Relaxed crystal structures

TiSn6F16 (C2/c), relaxed in r2SCAN+rVV10:
{"group": "C2/c", "cell": {"a": 17.81, "b": 7.586, "c": 10.886, "beta": 90.97}, "sites": [["Ti", "4e", 0, 0.1708, 0.25], ["Sn", "8f", 0.0702, 0.331, 0.8929], ["Sn", "8f", 0.1437, 0.1048, 0.5295], ["Sn", "8f", 0.2073, 0.4103, 0.179], ["F", "8f", 0.0419, 0.1671, 0.093], ["F", "8f", 0.068, 0.3461, 0.3008], ["F", "8f", 0.069, 0.0023, 0.797], ["F", "8f", 0.1307, 0.4947, 0.0116], ["F", "8f", 0.1504, 0.3593, 0.7504], ["F", "8f", 0.1607, 0.1593, 0.9541], ["F", "8f", 0.2202, 0.0068, 0.6575], ["F", "8f", 0.235, 0.1319, 0.4053]]}

BaSnF4 (P4/nmm), relaxed in r2SCAN+rVV10:
{"group": "P4/nmm", "origin": 2, "cell": {"a": 4.307, "c": 10.822}, "sites": [["Ba", "2c", 0.25, 0.25, 0.1367], ["Sn", "2c", 0.75, 0.75, 0.3801], ["F", "2a", 0.75, 0.25, 0], ["F", "4f", 0.75, 0.25, 0.3186], ["F", "2c", 0.75, 0.75, 0.1884]]}

PbSnF4 (P4/nmm), relaxed in r2SCAN+rVV10:
{"group": "P4/nmm", "origin": 2, "cell": {"a": 4.263, "c": 10.315}, "sites": [["Pb", "2c", 0.25, 0.25, 0.125], ["Sn", "2c", 0.75, 0.75, 0.3733], ["F", "2a", 0.75, 0.25, 0], ["F", "4f", 0.75, 0.25, 0.3078], ["F", "2c", 0.75, 0.75, 0.171]]}

SrSnF4 (P4/nmm), relaxed in r2SCAN+rVV10:
{"group": "P4/nmm", "origin": 2, "cell": {"a": 4.232, "c": 10.267}, "sites": [["Sr", "2c", 0.25, 0.25, 0.1224], ["Sn", "2c", 0.75, 0.75, 0.3721], ["F", "2a", 0.75, 0.25, 0], ["F", "4f", 0.75, 0.25, 0.303], ["F", "2c", 0.75, 0.75, 0.1709]]}

PbSnF4 (P4/nmm), relaxed in r2SCAN:
{"group": "P4/nmm", "origin": 2, "cell": {"a": 4.281, "c": 10.644}, "sites": [["Pb", "2c", 0.25, 0.25, 0.1223], ["Sn", "2c", 0.75, 0.75, 0.365], ["F", "2a", 0.75, 0.25, 0], ["F", "4f", 0.75, 0.25, 0.3021], ["F", "2c", 0.75, 0.75, 0.1689]]}

ZrSn6F16 (C2/c), relaxed in r2SCAN+rVV10:
{"group": "C2/c", "cell": {"a": 18.334, "b": 7.671, "c": 10.938, "beta": 91.12}, "sites": [["Zr", "4e", 0, 0.1663, 0.25], ["Sn", "8f", 0.0742, 0.3273, 0.8906], ["Sn", "8f", 0.1481, 0.1037, 0.5298], ["Sn", "8f", 0.2064, 0.4124, 0.1786], ["F", "8f", 0.0384, 0.1569, 0.0789], ["F", "8f", 0.0732, 0.3507, 0.2979], ["F", "8f", 0.0742, 0.0188, 0.7907], ["F", "8f", 0.1305, 0.4882, 0.0159], ["F", "8f", 0.1542, 0.3589, 0.7515], ["F", "8f", 0.1616, 0.1586, 0.9571], ["F", "8f", 0.2211, 0.0067, 0.6576], ["F", "8f", 0.2374, 0.1288, 0.4079]]}

SnClF (P4/nmm), relaxed in r2SCAN+rVV10:
{"group": "P4/nmm", "origin": 2, "cell": {"a": 3.987, "c": 7.275}, "sites": [["Sn", "2c", 0.25, 0.25, 0.2014], ["Cl", "2c", 0.25, 0.25, 0.6546], ["F", "2a", 0.75, 0.25, 0]]}

Pb2ZrSn4F16 (C2/c), relaxed in r2SCAN+rVV10:
{"group": "C2/c", "cell": {"a": 17.313, "b": 7.514, "c": 11.248, "beta": 91.51}, "sites": [["Zr", "4e", 0, 0.1715, 0.25], ["Sn", "8f", 0.076, 0.321, 0.8934], ["Sn", "8f", 0.1529, 0.1918, 0.5536], ["Pb", "8f", 0.2148, 0.3299, 0.1725], ["F", "8f", 0.0545, 0.184, 0.0945], ["F", "8f", 0.0795, 0.3523, 0.3047], ["F", "8f", 0.0711, 0.0204, 0.8104], ["F", "8f", 0.1391, 0.4996, 0.0119], ["F", "8f", 0.1524, 0.3315, 0.7448], ["F", "8f", 0.1764, 0.1812, 0.9548], ["F", "8f", 0.2169, 0.0057, 0.6657], ["F", "8f", 0.2372, 0.1707, 0.4031]]}

ZrSn6F16 (C2/c), relaxed in r2SCAN+rVV10:
{"group": "C2/c", "cell": {"a": 17.342, "b": 7.563, "c": 11.29, "beta": 91.17}, "sites": [["Zr", "4e", 0, 0.1764, 0.25], ["Sn", "8f", 0.0758, 0.3228, 0.8996], ["Sn", "8f", 0.1526, 0.2047, 0.5485], ["Sn", "8f", 0.224, 0.2808, 0.1728], ["F", "8f", 0.0585, 0.1819, 0.0969], ["F", "8f", 0.0714, 0.3661, 0.3133], ["F", "8f", 0.072, 0.0085, 0.8152], ["F", "8f", 0.1385, 0.502, 0.0106], ["F", "8f", 0.1578, 0.3164, 0.7535], ["F", "8f", 0.1816, 0.1888, 0.9569], ["F", "8f", 0.2208, 0.0033, 0.6561], ["F", "8f", 0.2361, 0.1746, 0.4034]]}

Sn6SiF16 (C2/c), relaxed in r2SCAN+rVV10:
{"group": "C2/c", "cell": {"a": 17.426, "b": 7.554, "c": 10.754, "beta": 90.79}, "sites": [["Si", "4e", 0, 0.1772, 0.25], ["Sn", "8f", 0.0663, 0.3377, 0.8945], ["Sn", "8f", 0.1379, 0.1064, 0.5285], ["Sn", "8f", 0.2097, 0.4077, 0.1793], ["F", "8f", 0.0446, 0.1778, 0.1104], ["F", "8f", 0.0614, 0.3366, 0.3021], ["F", "8f", 0.0615, -0.0198, 0.8014], ["F", "8f", 0.132, 0.5007, 0.0067], ["F", "8f", 0.1472, 0.3645, 0.7499], ["F", "8f", 0.1563, 0.1579, 0.9507], ["F", "8f", 0.2184, 0.0083, 0.6568], ["F", "8f", 0.2313, 0.1334, 0.4027]]}

PbZrSn5F16 (Cc), relaxed in r2SCAN+rVV10:
{"group": "Cc", "cell": {"a": 18.42, "b": 7.679, "c": 10.992, "beta": 91.15}, "sites": [["Zr", "4a", 0, 0.169, 0.25], ["Pb", "4a", 0.0708, 0.3222, 0.8876], ["Sn", "4a", 0.9288, 0.3224, 0.6104], ["Sn", "4a", 0.1537, 0.1074, 0.5311], ["Sn", "4a", 0.851, 0.1068, 0.9658], ["Sn", "4a", 0.2045, 0.4173, 0.1753], ["Sn", "4a", 0.7964, 0.4109, 0.3224], ["F", "4a", 0.0352, 0.1537, 0.078], ["F", "4a", 0.9687, 0.1687, 0.4241], ["F", "4a", 0.0711, 0.3621, 0.2902], ["F", "4a", 0.9257, 0.3483, 0.2011], ["F", "4a", 0.0741, 0.0166, 0.7898], ["F", "4a", 0.9253, 0.0171, 0.7211], ["F", "4a", 0.1308, 0.4933, 0.0235], ["F", "4a", 0.881, 0.4842, 0.4795], ["F", "4a", 0.1574, 0.3509, 0.7432], ["F", "4a", 0.8473, 0.3615, 0.7454], ["F", "4a", 0.1667, 0.1507, 0.961], ["F", "4a", 0.8443, 0.1571, 0.5417], ["F", "4a", 0.2227, 0.0104, 0.6644], ["F", "4a", 0.7764, 0.0035, 0.8476], ["F", "4a", 0.2465, 0.1309, 0.4159], ["F", "4a", 0.7661, 0.1276, 0.0928]]}

Sn6TaOF15 (Cc), relaxed in r2SCAN+rVV10:
{"group": "Cc", "cell": {"a": 18.264, "b": 7.559, "c": 10.92, "beta": 91.63}, "sites": [["Ta", "4a", 0.003, 0.144, 0.253], ["Sn", "4a", 0.0706, 0.3149, 0.8887], ["Sn", "4a", 0.9279, 0.3506, 0.6178], ["Sn", "4a", 0.1473, 0.1189, 0.5343], ["Sn", "4a", 0.8512, 0.1028, 0.9731], ["Sn", "4a", 0.2056, 0.4113, 0.1762], ["Sn", "4a", 0.7918, 0.405, 0.3282], ["F", "4a", 0.026, 0.1251, 0.0809], ["F", "4a", 0.9665, 0.2022, 0.4119], ["F", "4a", 0.0768, 0.3268, 0.2739], ["F", "4a", 0.9361, 0.352, 0.1946], ["O", "4a", 0.0592, 0.0394, 0.8003], ["F", "4a", 0.9145, -0.0093, 0.7241], ["F", "4a", 0.133, 0.4912, 0.019], ["F", "4a", 0.867, 0.5, 0.494], ["F", "4a", 0.1504, 0.3567, 0.7518], ["F", "4a", 0.8462, 0.3691, 0.7519], ["F", "4a", 0.1572, 0.1563, 0.9684], ["F", "4a", 0.843, 0.162, 0.5458], ["F", "4a", 0.2172, 0.0142, 0.6679], ["F", "4a", 0.7719, 0.0059, 0.855], ["F", "4a", 0.2362, 0.1261, 0.4108], ["F", "4a", 0.7647, 0.1373, 0.0988]]}

Pb2SnF6 (P2/c), relaxed in r2SCAN+rVV10:
{"group": "P2/c", "cell": {"a": 17.248, "b": 5.883, "c": 5.827, "beta": 92.33}, "sites": [["Pb", "4g", 0.0862, 0.2488, 0.0111], ["Pb", "4g", 0.2558, 0.2574, 0.549], ["Sn", "4g", 0.4159, 0.2402, 0.0072], ["F", "2e", 0, 0.0025, 0.25], ["F", "2e", 0, 0.4995, 0.25], ["F", "4g", 0.1689, 0.4967, 0.266], ["F", "4g", 0.1741, 0.002, 0.7698], ["F", "4g", 0.2971, 0.3209, 0.9824], ["F", "4g", 0.3564, 0.0329, 0.2888], ["F", "4g", 0.4012, 0.4107, 0.6692]]}

Pb2SnF6 (P2/c), relaxed in r2SCAN:
{"group": "P2/c", "cell": {"a": 17.613, "b": 5.909, "c": 5.87, "beta": 92.35}, "sites": [["Pb", "4g", 0.0847, 0.2491, 0.0111], ["Pb", "4g", 0.2518, 0.2565, 0.5516], ["Sn", "4g", 0.4096, 0.2408, 0.0018], ["F", "2e", 0, 0.0028, 0.25], ["F", "2e", 0, 0.4996, 0.25], ["F", "4g", 0.1661, 0.4982, 0.2634], ["F", "4g", 0.1712, 0.0029, 0.7693], ["F", "4g", 0.2936, 0.3242, 0.9763], ["F", "4g", 0.3507, 0.0312, 0.2837], ["F", "4g", 0.3964, 0.4114, 0.667]]}

PbSnF4 (P2/c), relaxed in r2SCAN+rVV10:
{"group": "P2/c", "cell": {"a": 11.399, "b": 5.89, "c": 5.752, "beta": 93.21}, "sites": [["Pb", "4g", 0.127, 0.2562, 0.5281], ["Sn", "4g", 0.371, 0.2409, 0.0008], ["F", "2e", 0, 0.9945, 0.25], ["F", "2e", 0, 0.4897, 0.25], ["F", "4g", 0.1907, 0.3218, 0.9741], ["F", "4g", 0.2805, 0.0319, 0.2817], ["F", "4g", 0.3487, 0.4063, 0.6572]]}

Pb2SnF6 (Pnma), relaxed in r2SCAN+rVV10:
{"group": "Pnma", "cell": {"a": 6.334, "b": 11.857, "c": 7.608}, "sites": [["Pb", "8d", 0.2359, 0.0778, 0.1097], ["Sn", "4c", 0.2203, 0.25, 0.59], ["F", "4c", 0.382, 0.25, 0.9643], ["F", "4c", 0.4335, 0.25, 0.3596], ["F", "8d", 0.0523, 0.056, 0.8306], ["F", "8d", 0.1407, 0.0904, 0.4502]]}

Pb2SnF6 (P21/c), relaxed in r2SCAN+rVV10:
{"group": "P2_1/c", "cell": {"a": 17.344, "b": 5.857, "c": 5.847, "beta": 92.74}, "sites": [["Pb", "4e", 0.0858, 0.9977, 0.763], ["Pb", "4e", 0.2545, 0.0077, 0.3049], ["Sn", "4e", 0.4139, 0.9909, 0.7661], ["F", "4e", -0.0005, 0.7515, -0.001], ["F", "4e", 0.1682, 0.2465, 0.0195], ["F", "4e", 0.1731, 0.7518, 0.5234], ["F", "4e", 0.2954, 0.068, 0.7376], ["F", "4e", 0.3557, 0.7862, 0.0469], ["F", "4e", 0.3977, 0.1626, 0.429]]}
